Relaxed structures: amorphous As30Ge20Te40Se10

A learned potential made each cell by melting and quenching, and DFT then relaxed it at 0 K.

A cell of the glass, with its volume free (30 As, 20 Ge, 10 Se and 40 Te atoms), relaxed in r2SCAN+rVV10:
100
Lattice="14.6051 0 0 0 14.6051 0 0 0 14.6051" pbc="T T T"
Te 10.407 8.362 0.377
Te 0.035 9.811 0.587
Ge 8.338 12.475 0.566
Ge 7.57 0.21 1.005
Se 6.387 6.603 1.242
Te 13.373 0.906 1.261
As 9.517 1.723 1.254
Ge 0.912 12.146 1.333
Ge 3.831 6.729 1.512
Te 6.703 10.631 1.659
Te 11.307 4.766 1.765
Te 2.603 1.247 2.029
Te 10.604 12.269 1.952
As 7.821 3.169 2.346
Se 2.912 11.645 2.524
Se 0.356 6.806 2.553
As 11.59 8.913 2.631
As 13.933 13.413 2.765
Ge 12.636 6.666 3.01
As 9.173 5.04 3.318
Te 6.583 14.32 3.36
As 9.976 0.688 3.482
Se 4.869 4.555 3.648
Ge 7.059 8.505 3.613
Te 3.676 8.534 3.846
As 1.035 0.146 3.915
Ge 3.356 2.728 4.041
As 11.637 2.389 4.218
Te 9.712 8.176 4.306
As 7.945 1.764 4.422
As 14.589 10.232 4.369
As 2.673 12.993 4.501
Se 1.251 3.536 4.72
As 0.567 7.736 4.854
Ge 4.313 6.4 5.159
Te 7.899 10.48 5.499
Te 10.095 4.039 5.597
Te 12.921 6.456 5.586
Te 12.366 10.581 5.676
Te 4.397 1.17 5.866
Te 6.836 6.489 6.008
As 1.463 11.366 6.033
Te 5.627 12.253 6.05
Te 12.324 0.756 6.176
Te 10.244 13.564 6.404
As 14.231 12.844 6.947
Ge 1.77 3.979 6.957
Se 2.742 6.175 6.993
As 7.433 8.687 7.516
Se 1.184 0.041 7.644
Se 9.732 7.973 7.647
Te 8.458 0.646 7.679
Te 13.985 3.795 7.959
Te 3.708 2.642 8.091
As 12.718 9.761 8.212
Te 0.098 7.999 8.261
Te 4.219 9.004 8.283
Ge 5.082 11.509 8.45
Ge 1.691 10.091 8.852
Ge 14.45 1.43 9.071
As 14.091 11.648 9.142
Te 7.435 11.477 9.59
Ge 9.952 1.414 9.655
As 3.233 12.579 9.745
Te 10.056 3.992 9.813
Ge 12.271 0.545 9.999
As 10.133 7.489 10.005
Te 11.659 12.592 10.088
Te 2.986 5.67 10.487
Te 7.606 7.104 10.807
Se 5.808 3.3 10.886
As 10.685 9.715 10.908
As 4.265 8.927 11.015
Te 1.45 1.572 11.143
As 2.54 10.676 11.218
Te 4.773 14.061 11.217
As 14.228 4.837 11.476
Te 13.115 9.074 11.617
Ge 6.238 10.374 11.613
Te 8.693 0.471 11.779
As 4.962 5.146 12.186
As 12.305 1.712 12.265
Ge 10.776 3.833 12.359
Ge 7.266 2.481 12.581
As 1.514 6.005 12.647
As 13.964 13.208 12.588
As 7.925 8.926 12.684
As 14.486 2.788 12.83
Te 12.324 5.859 12.985
Se 9.262 11.838 13.061
Te 5.405 12.294 13.234
Ge 13.217 10.986 13.398
Te 8.601 4.372 13.772
Te 3.106 4.255 13.924
Te 1.599 13.553 13.882
As 12.077 14.405 13.881
Te 3.71 8.836 14.207
Te 5.636 1.414 14.318
Ge 10.977 10.849 14.398
Ge 6.257 8.571 14.53

A cell of the glass, with its volume free (30 As, 20 Ge, 10 Se and 40 Te atoms), relaxed in r2SCAN+rVV10:
100
Lattice="14.637 0 0 0 14.637 0 0 0 14.637" pbc="T T T"
As 7.275 1.806 0.031
As 2.708 5.095 0.191
Te 9.45 11.041 0.174
Te 2.667 2.431 0.298
Te 6.065 13.4 0.831
Ge 11.895 11.226 1.108
Te 5.991 3.824 1.158
As 0.96 11.149 1.195
Ge 13.802 14.575 1.226
Te 10.116 4.091 1.401
Te 2.169 8.843 1.361
Te 5.621 7.327 1.703
Se 13.454 2.203 1.864
Te 12.795 8.965 1.997
As 4.319 11.779 1.957
Ge 1.153 2.06 2.369
Ge 8.265 10.356 2.444
Ge 5.822 9.833 2.48
Te 1.425 14.126 2.542
Te 13.152 5.624 2.619
Te 11.964 13.364 2.588
Te 9.312 1.91 2.91
Te 1.249 5.585 3.065
Ge 6.97 2.991 3.399
Se 9.007 8.278 3.413
Te 8.248 12.546 3.92
Te 5.182 1.227 4.091
Ge 11.25 8.635 4.055
Te 4.701 5.908 4.202
As 1.725 3.337 4.385
As 7.112 5.051 4.701
Se 5.558 9.565 4.862
Te 1.345 10.8 4.955
As 12.491 6.681 5.071
As 14.021 3.417 5.264
Se 10.754 5.018 5.414
Te 11.555 10.826 5.491
Ge 6.392 11.677 5.557
As 13.908 9.498 6.004
As 4.445 13.111 6.193
Te 10.094 14.39 6.153
Te 13.83 1.048 6.353
Te 1.252 6.979 6.467
Ge 5.327 1.933 6.586
Te 7.219 3.699 6.933
Se 8.261 7.102 7.325
As 1.392 12.084 7.257
As 3.334 3.202 7.413
As 11.512 1.545 7.576
Te 0.02 4.653 7.564
Ge 10.29 5.876 7.605
As 3.713 11.283 7.727
As 5.915 14.447 7.696
Ge 10.239 9.602 7.935
Te 7.484 11.149 7.877
Te 12.182 7.652 7.969
Ge 9.436 12.902 8.192
As 14.483 10.35 8.271
Te 4.407 6.663 8.369
As 1.5 8.508 8.645
Te 2.264 1.202 8.665
As 11.513 11.685 8.821
As 4.688 4.223 9.296
As 10.092 4.138 9.414
As 4.512 0.273 9.654
Ge 7.926 7.118 9.69
Te 12.592 0.587 9.806
Ge 3.966 12.515 9.843
As 14.62 6.934 9.91
As 5.788 8.254 9.914
Se 8.665 14.397 9.894
As 8.078 4.916 10.637
As 12.099 5.012 10.58
Se 9.577 8.638 10.583
As 2.94 4.201 11.108
Te 1.718 12.201 11.119
Ge 10.65 14.005 11.126
Se 11.121 11.687 11.207
Ge 1.752 6.356 11.512
Te 5.863 11.711 11.452
Ge 11.248 7.123 11.59
Te 13.476 8.48 11.713
Se 2.782 8.471 11.969
As 10.256 2.459 12.187
Ge 5.002 7.698 12.171
Te 6.088 1.451 12.356
Te 14.398 2.616 12.759
Te 4.758 5.035 12.783
As 12.109 3.953 12.858
Te 2.524 14.156 12.944
Ge 7.983 5.865 13.041
Ge 5.138 13.667 13.035
Te 13.904 14.563 13.167
Te 10.19 0.213 13.548
Se 0.727 5.756 13.623
As 8.781 3.559 13.833
Te 6.514 8.872 13.859
Te 13.774 11.313 13.862
Te 10.281 6.926 13.993
As 3.121 10.854 14.621

A cell of the glass, with its volume free (30 As, 20 Ge, 10 Se and 40 Te atoms), relaxed in r2SCAN+rVV10:
100
Lattice="14.6068 0 0 0 14.6068 0 0 0 14.6068" pbc="T T T"
Te 3.05 6.888 0.018
Te 6.318 13.741 0.145
Se 13.154 1.965 0.412
Ge 8.908 5.838 0.574
Te 4.67 11.575 0.808
Ge 0.644 2.813 1.186
Ge 5.308 6.413 1.28
Ge 8.636 3.472 1.38
Ge 14.25 11.475 1.446
As 2.718 9.047 1.479
Ge 6.762 10.066 1.8
As 4.718 4.169 2.157
Te 9.98 7.644 2.157
Te 0.035 4.936 2.499
Se 10.593 3.25 2.724
Se 9.746 12.193 2.707
As 6.758 2.977 2.941
Te 1.459 1.279 3.142
Te 5.635 8.11 3.234
Te 12.712 10.283 3.176
Te 1.509 12.162 3.173
Se 1.47 8.143 3.303
Te 7.289 11.943 3.6
Te 12.655 14.591 4.038
Ge 10.494 6.493 4.435
As 0.479 10.073 4.406
Ge 0.625 3.353 4.544
Ge 10.323 13.532 4.601
Te 7.416 4.73 4.754
As 9.958 4.074 4.901
Te 13.033 7.071 5.043
Te 8.372 0.574 5.063
Te 3.516 5.813 5.144
As 4.679 12.792 5.466
As 4.286 1.608 5.643
Se 9.093 8.022 5.66
As 13.109 3.006 5.768
As 2.692 14.298 5.883
Ge 2.667 3.487 6.047
As 3.413 10.709 5.958
As 13.909 13.893 6.227
Se 10.432 12.16 6.589
Te 5.429 9.174 6.702
Ge 13.157 5.24 6.901
As 1.931 7.323 6.875
Te 14.59 1.583 7.407
Ge 8.335 14.377 7.606
Te 5.992 12.979 7.693
Ge 11.929 13.646 7.693
Ge 10.011 7.65 7.794
As 5.179 5.248 7.933
As 4.676 1.59 8.091
Te 7.235 2.319 8.162
Te 10.799 5.168 8.151
Ge 4.057 7.442 8.156
Se 11.961 8.979 8.216
Ge 2.866 11.313 8.286
As 3.312 3.724 8.428
Te 10.837 1.326 8.48
Te 0.623 5.687 8.471
Te 2.216 13.873 8.486
Te 0.82 9.777 8.664
Se 8.16 8.337 9.145
As 10.845 10.593 9.611
As 4.795 10.731 9.755
Te 12.813 12.334 9.782
As 8.185 4.954 10.107
Te 5.606 4.963 10.55
Te 4.197 8.284 10.629
As 7.586 1.39 10.691
Te 12.849 3.231 10.717
Ge 10.726 0.41 11.113
As 7.677 12.22 11.058
As 13.263 0.608 11.175
As 8.387 7.147 11.245
Se 5.314 1.005 11.343
As 10.838 7.085 11.323
Te 0.916 10.205 11.517
As 13.761 8.304 11.702
Te 2.17 3.673 11.784
As 3.846 11.93 11.783
As 8.144 3.403 12.035
Te 11.414 9.644 12.072
Ge 5.809 13.397 12.188
As 7.234 10.134 12.411
Te 14.362 4.732 12.51
As 10.392 2.476 12.578
Te 9.7 12.881 12.617
As 4.798 10.15 13.167
Ge 13.91 0.259 13.549
Te 11.01 5.728 13.508
Te 1.883 14.431 13.878
Ge 2.382 2.406 14.056
Se 6.919 6.651 14.102
Te 12.679 12.672 14.308
Te 13.784 8.099 14.356
Te 8.95 1.263 14.527
Te 4.915 2.832 14.539
Te 8.739 10.617 14.508
As 0.945 9.982 14.561

A cell of the glass, with its volume free (30 As, 20 Ge, 10 Se and 40 Te atoms), relaxed in r2SCAN+rVV10:
100
Lattice="14.6382 0 0 0 14.6382 0 0 0 14.6382" pbc="T T T"
As 11.116 6.572 0.019
Te 3.532 14.087 0.01
As 10.893 13.017 0.154
Ge 3.771 11.505 0.317
Se 5.514 6.463 0.392
As 13.089 2.721 0.499
Ge 1.283 5.058 0.745
As 0.989 13.835 0.699
Te 13.486 9.633 1.054
Te 1.687 7.565 1.31
Ge 7.252 2.986 1.452
Se 3.143 3.761 1.514
Te 9.584 1.808 1.596
Te 6.987 13.011 1.665
Se 13.983 4.467 1.963
Te 8.184 5.351 2.136
Te 13.064 0.736 2.387
As 1.057 0.947 2.466
As 0.947 12.065 2.555
As 3.228 11.148 2.682
Te 5.752 2.001 3.287
As 3.964 13.426 3.429
Ge 7.896 0.304 3.512
As 9.865 3.86 3.498
Te 13.12 10.328 3.685
Se 10.042 12.495 3.722
Te 11.419 6.817 3.769
As 10.653 9.345 3.791
Te 6.835 10.043 4.197
As 1.598 13.831 4.171
Ge 7.759 7.31 4.615
Ge 12.248 13.464 4.566
Te 2.766 3.341 5.052
Te 5.336 6.109 5.127
Te 2.754 8.926 5.154
Te 0.491 6.013 5.445
Ge 8.419 11.931 5.351
Se 8.774 3.378 5.602
Ge 4.527 12.703 5.761
Te 11.43 0.963 5.938
Ge 4.868 10.239 5.965
Te 0.64 1.962 6.066
Ge 12.645 6.744 6.056
Te 6.881 13.925 6.144
Ge 6.549 4.136 6.25
Ge 10.449 9.265 6.286
Te 13.705 12.413 6.576
Te 8.764 7.482 7.118
Te 4.897 2.251 7.169
Ge 14.442 4.142 7.233
Ge 1.462 7.891 7.296
Se 12.595 8.803 7.251
Se 9.631 11.284 7.278
Te 2.492 13.269 7.345
Te 11.889 4.675 7.431
As 5.502 9.092 8.041
As 10.649 14.483 8.151
Te 3.148 5.827 8.314
Te 7.313 4.753 8.705
Ge 13.029 13.75 8.698
As 3.275 9.755 8.944
As 6.423 11.146 9.121
As 1.935 2.088 9.156
Te 10.601 2.132 9.4
As 1.077 4.437 9.37
As 6.101 2.681 9.578
Te 3.632 13.482 9.845
Te 14.123 1.328 9.872
Ge 3.347 7.684 10.237
Te 13.37 11.631 10.217
As 7.778 13.754 10.239
Te 8.264 10.068 10.643
As 4.479 11.114 10.662
Te 9.747 6.449 10.943
Te 8.442 1.562 11.011
As 12.36 6.445 10.959
As 9.603 12.327 11.173
Se 5.475 7.336 11.281
Te 3.188 2.017 11.601
Se 1.401 7.557 11.659
As 3.108 4.577 12.115
Te 5.982 13.818 12.155
Te 12.211 4.163 12.329
As 11.113 9.544 12.603
As 13.861 12.758 12.558
Te 11.903 14.525 12.865
As 0.798 4.579 13.011
As 9.861 5.05 13.15
As 12.713 7.674 13.097
Ge 4.885 8.118 13.457
Se 2.024 10.768 13.475
Te 0.527 2.026 13.625
Ge 2.445 8.447 13.623
As 8.958 12.091 13.57
Te 6.221 2.72 13.729
Ge 12.373 11.246 13.941
As 7.805 14.173 14.125
Ge 4.396 4.468 14.26
Te 6.012 10.264 14.388
Te 9.588 8.727 14.578

A cell of the glass, with its volume free (30 As, 20 Ge, 10 Se and 40 Te atoms), relaxed in r2SCAN+rVV10:
100
Lattice="14.508 0 0 0 14.508 0 0 0 14.508" pbc="T T T"
Te 0.866 5.531 0.177
As 3.277 2.271 0.334
Se 6.963 10.506 0.257
Te 11.914 14.055 0.492
As 5.24 4.54 0.878
As 11.15 5.471 0.857
Te 7.278 6.439 1.012
Ge 8.044 12.693 0.974
Te 3.199 13.032 1.057
As 8.967 4.355 1.205
Te 9.882 1.273 1.388
As 0.544 10.337 1.668
Se 6.176 2.538 1.831
As 4.282 10.036 1.875
Te 13.108 8.539 1.994
Te 0.079 1.483 2.103
Ge 2.589 0.818 2.203
Ge 14.195 6.154 2.365
As 14.148 12.469 2.729
As 11.701 11.979 2.772
As 12.251 4.701 2.944
Se 6.685 13.305 3.001
Te 4.465 7.787 3.322
Se 2.225 10.249 3.366
Ge 7.046 7.391 3.455
Ge 5.8 11.21 3.485
Te 8.052 9.739 3.718
Ge 5.529 2.548 4.125
Te 10.844 13.949 4.337
Te 10.992 6.54 4.384
Te 1.183 6.11 4.545
Te 3.549 0.928 4.646
Te 9.189 3.936 4.896
As 4.945 4.784 4.985
As 13.803 8.978 5.11
Te 11.51 10.355 5.148
Te 7.642 1.56 5.177
As 1.084 3.476 5.157
Ge 7.253 5.663 5.24
Te 0.268 12.83 5.246
Te 4.396 11.416 5.674
Ge 5.339 8.908 5.954
Ge 12.285 12.702 6.093
As 12.947 6.87 6.178
Te 13.396 3.007 6.533
Te 8.105 11.837 6.938
Se 3.479 7.779 7.143
Ge 2.394 3.632 7.29
As 4.84 3.91 7.285
Te 0.567 9.702 7.263
As 6.29 13.691 7.287
Te 10.379 1.093 7.416
Te 7.474 6.868 7.567
Te 11.303 7.839 8.076
Ge 4.973 6.232 8.174
Se 1.289 5.49 8.309
As 11.744 13.563 8.389
Ge 7.971 0.684 8.508
As 2.027 1.45 8.458
Te 2.847 12.139 8.736
As 13.714 4.376 8.815
As 6.06 10.369 8.984
Ge 9.677 12.262 9.024
Ge 13.501 8.83 9.13
Te 9.311 4.763 9.207
As 5.318 12.699 9.435
Te 7.289 2.963 9.745
Ge 0.409 2.523 9.953
Te 3.632 9.496 9.967
Te 13.113 11.179 10.24
As 9.743 10.157 10.285
Se 8.519 13.812 10.39
As 3.559 1.78 10.463
Te 11.192 3.121 10.508
Te 4.596 6.623 10.688
Te 0.513 7.505 10.821
Te 13.499 0.673 11.081
Ge 7.405 10.283 11.097
Se 2.039 3.351 11.57
As 3.098 14.114 11.638
As 0.867 11.067 11.8
Te 7.272 7.749 11.932
Te 11.475 7.112 12.019
As 12.634 4.741 12.076
Ge 11.229 10.494 12.336
Se 3.687 10.235 12.513
Ge 0.924 0.081 12.729
Ge 6.006 11.635 12.825
As 14.497 8.986 12.907
Te 10.42 13.028 12.883
Te 6.175 3.845 13.014
As 8.799 4.279 13.238
As 10.099 2.164 13.325
Te 6.832 14.366 13.523
Se 0.03 12.494 13.553
Te 9.492 8.369 13.675
Ge 4.226 0.18 13.787
Te 2.288 8.026 13.832
As 0.881 2.166 14.128
As 12.064 3.488 14.145

A cell of the glass, with its volume free (30 As, 20 Ge, 10 Se and 40 Te atoms), relaxed in r2SCAN+rVV10:
100
Lattice="14.53 0 0 0 14.53 0 0 0 14.53" pbc="T T T"
As 10.405 3.978 0.174
Te 6.639 2.123 0.432
Te 0.942 14.461 0.643
Te 10.835 14.321 0.73
Ge 0.878 6.481 1.017
As 3.716 4.49 1.075
As 12.943 6.506 1.346
As 8.213 4.048 1.436
Te 4.304 7.997 1.628
As 11.83 12.275 2.047
Se 8.747 10.902 2.315
Se 3.779 2.443 2.365
Ge 14.07 13.235 2.447
Te 6.657 14.054 2.465
Ge 9.118 0.382 2.649
Te 13.835 2.99 2.585
Se 9.286 7.195 2.58
Te 3.131 11.963 2.592
As 2.772 6.203 2.657
As 0.677 11.071 2.734
As 9.468 2.809 3.186
As 12.444 9.525 3.303
Ge 1.686 2.243 3.474
Ge 9.979 9.245 3.528
As 3.981 9.674 3.74
Ge 10.642 5.613 3.858
Te 13.041 7.053 3.948
Te 6.267 4.862 4.341
Ge 8.504 11.742 4.549
As 12.811 1.85 4.748
Se 1.966 8.71 4.714
Te 10.121 13.823 4.815
As 13.856 14.121 4.775
Te 6.091 12.6 4.941
As 7.721 2.718 4.974
As 6.904 8.783 5.059
Te 1.774 4.347 5.223
As 0.877 10.867 5.194
Te 1.809 0.263 5.263
As 12.907 10.671 5.426
As 9.088 9.681 5.818
Ge 4.311 4.079 6.155
Te 4.837 1.571 6.424
Te 9.658 6.217 6.37
As 7.06 6.688 6.394
Ge 14.315 2.891 6.492
As 9.383 3.44 6.755
Te 5.458 10.113 6.805
Te 13.066 5.134 7.129
Te 12.334 8.85 7.224
As 0.713 6.601 7.509
Te 2.738 12.711 7.635
Te 10.923 0.823 7.961
Se 13.248 12.567 8.018
Te 4.261 5.828 8.106
Te 9.254 12.01 8.571
Te 14.464 1.437 8.745
Te 7.763 3.841 8.736
Te 1.648 9.822 8.716
Ge 11.736 10.894 8.826
Te 6.793 14.221 8.853
Ge 5.669 2.162 8.96
As 1.885 4.958 8.98
Te 7.279 7.998 8.994
As 2.615 1.759 9.223
As 14.502 7.879 9.517
Ge 0.058 11.585 9.752
As 3.232 13.923 9.869
Te 11.342 4.283 9.953
Ge 7.645 10.395 9.97
As 11.097 0.118 10.433
Ge 14.02 3.782 10.382
As 5.4 11.457 10.367
As 9.476 7.647 10.519
Ge 8.737 13.938 10.555
Se 12.737 10.588 10.963
Te 1.659 6.506 11.102
Te 4.422 9.18 11.16
Te 1.077 13.341 11.349
Se 2.333 2.4 11.533
Ge 11.202 2.296 11.569
As 8.723 5.665 11.79
Te 4.168 4.194 11.907
As 8.822 9.542 11.971
Te 6.445 2.727 12.21
Te 12.354 6.861 12.505
Te 13.51 2.408 12.676
Ge 6.548 8.879 12.709
Ge 5.964 12.281 12.67
Se 8.222 13.179 12.737
Se 9.55 2.261 13.262
Te 6.618 6.353 13.342
Te 4.286 14.034 13.583
As 10.091 6.284 13.726
Te 1.204 8.656 14.126
Te 12.065 10.999 14.269
Ge 2.343 12.286 14.255
Ge 13.106 8.554 14.434
Se 6.134 10.575 14.363
Te 1.362 4.151 14.469
